Relaxed structures: NbPtAu

Films of NbPtAu with (001) faces were cut to different thicknesses. Each has the bulk's composition, and bare surfaces. Indices refer to the conventional cell of the ordered crystal (Cmcm). The in-plane lattice was held at the bulk's, and all atoms relaxed.

NbPtAu (Cmcm), relaxed in PBEsol (VASP):
{"group": "Cmcm", "cell": {"a": 2.8, "b": 14.935, "c": 4.622}, "sites": [["Au", "4c", 0, 0.22, 0.25], ["Nb", "4c", 0, 0.1076, 0.75], ["Pt", "4c", 0, 0.4482, 0.75]]}

The (001) surface of NbPtAu (Cmcm), 4.6 Å film, relaxed in r2SCAN (VASP):
6
Lattice="7.6529 0.0011 0 -0.5194 2.7702 0 0 0 15.3109" pbc="T T F"
Au 3.52 0.66 6.247
Pt 0.477 1.523 6.221
Nb 5.636 2.491 6.956
Nb 1.497 0.281 8.355
Pt 6.656 1.248 9.09
Au 3.614 2.111 9.064

The (001) surface of NbPtAu (Cmcm), 4.6 Å film, relaxed in PBEsol (VASP):
6
Lattice="7.5974 -0.0001 0 -0.5161 2.7524 0 0 0 15.3109" pbc="T T F"
Pt 0.487 1.516 6.246
Au 3.461 0.649 6.29
Nb 5.592 2.473 6.936
Nb 1.489 0.279 8.375
Au 3.62 2.103 9.021
Pt 6.594 1.236 9.065

The (001) surface of NbPtAu (Cmcm), 6.9 Å film, relaxed in r2SCAN (VASP):
9
Lattice="7.6529 0.0011 0 -0.5194 2.7702 0 0 0 17.6218" pbc="T T F"
Au 3.321 0.623 6.18
Pt 0.543 1.536 6.565
Nb 5.538 2.472 6.606
Nb 1.571 0.295 8.811
Pt 6.566 1.231 8.811
Au 3.761 2.139 8.811
Nb 5.538 2.472 11.015
Pt 0.543 1.536 11.057
Au 3.321 0.623 11.441

The (001) surface of NbPtAu (Cmcm), 6.9 Å film, relaxed in PBEsol (VASP):
9
Lattice="7.5974 -0.0001 0 -0.5161 2.7524 0 0 0 17.6218" pbc="T T F"
Au 3.272 0.614 6.27
Pt 0.53 1.524 6.588
Nb 5.492 2.454 6.619
Nb 1.583 0.297 8.811
Pt 6.537 1.226 8.811
Au 3.768 2.131 8.811
Pt 0.53 1.524 11.034
Nb 5.492 2.454 11.003
Au 3.272 0.614 11.352

The (001) surface of NbPtAu (Cmcm), 9.2 Å film, relaxed in r2SCAN (VASP):
12
Lattice="7.6529 0.0011 0 -0.5194 2.7702 0 0 0 19.9327" pbc="T T F"
Au 3.41 0.639 6.19
Pt 0.609 1.548 6.499
Nb 5.631 2.49 6.626
Nb 1.589 0.298 8.712
Au 3.839 2.154 8.772
Pt 6.597 1.237 8.872
Pt 0.537 1.534 11.06
Au 3.294 0.618 11.161
Nb 5.545 2.473 11.221
Nb 1.503 0.282 13.306
Pt 6.524 1.223 13.434
Au 3.724 2.132 13.742

The (001) surface of NbPtAu (Cmcm), 9.2 Å film, relaxed in PBEsol (VASP):
12
Lattice="7.5974 -0.0001 0 -0.5161 2.7524 0 0 0 19.9327" pbc="T T F"
Au 3.331 0.625 6.289
Pt 0.573 1.532 6.555
Nb 5.559 2.467 6.642
Nb 1.596 0.299 8.745
Au 3.833 2.143 8.792
Pt 6.561 1.23 8.873
Au 3.249 0.609 11.141
Pt 0.52 1.522 11.06
Nb 5.485 2.453 11.188
Nb 1.522 0.285 13.291
Pt 6.508 1.22 13.378
Au 3.75 2.128 13.644

The (001) surface of NbPtAu (Cmcm), 11.6 Å film, relaxed in r2SCAN (VASP):
15
Lattice="7.6529 0.0011 0 -0.5194 2.7702 0 0 0 22.2436" pbc="T T F"
Au 3.373 0.632 6.172
Pt 0.589 1.544 6.524
Nb 5.599 2.484 6.59
Au 3.797 2.146 8.737
Nb 1.539 0.289 8.755
Pt 6.575 1.233 8.847
Au 3.206 0.601 11.122
Pt 0.482 1.524 11.122
Nb 5.472 2.46 11.122
Pt 6.575 1.233 13.397
Nb 1.539 0.289 13.489
Au 3.797 2.146 13.506
Pt 0.589 1.544 15.72
Nb 5.599 2.484 15.654
Au 3.373 0.632 16.072

The (001) surface of NbPtAu (Cmcm), 11.6 Å film, relaxed in PBEsol (VASP):
15
Lattice="7.5974 -0.0001 0 -0.5161 2.7524 0 0 0 22.2436" pbc="T T F"
Au 3.305 0.62 6.283
Pt 0.558 1.529 6.573
Nb 5.536 2.463 6.624
Nb 1.556 0.292 8.775
Au 3.798 2.137 8.774
Pt 6.546 1.227 8.863
Au 3.191 0.598 11.122
Pt 0.49 1.516 11.122
Nb 5.443 2.445 11.122
Pt 6.546 1.227 13.38
Nb 1.556 0.292 13.469
Au 3.798 2.137 13.469
Nb 5.536 2.463 15.62
Pt 0.558 1.529 15.671
Au 3.305 0.62 15.96
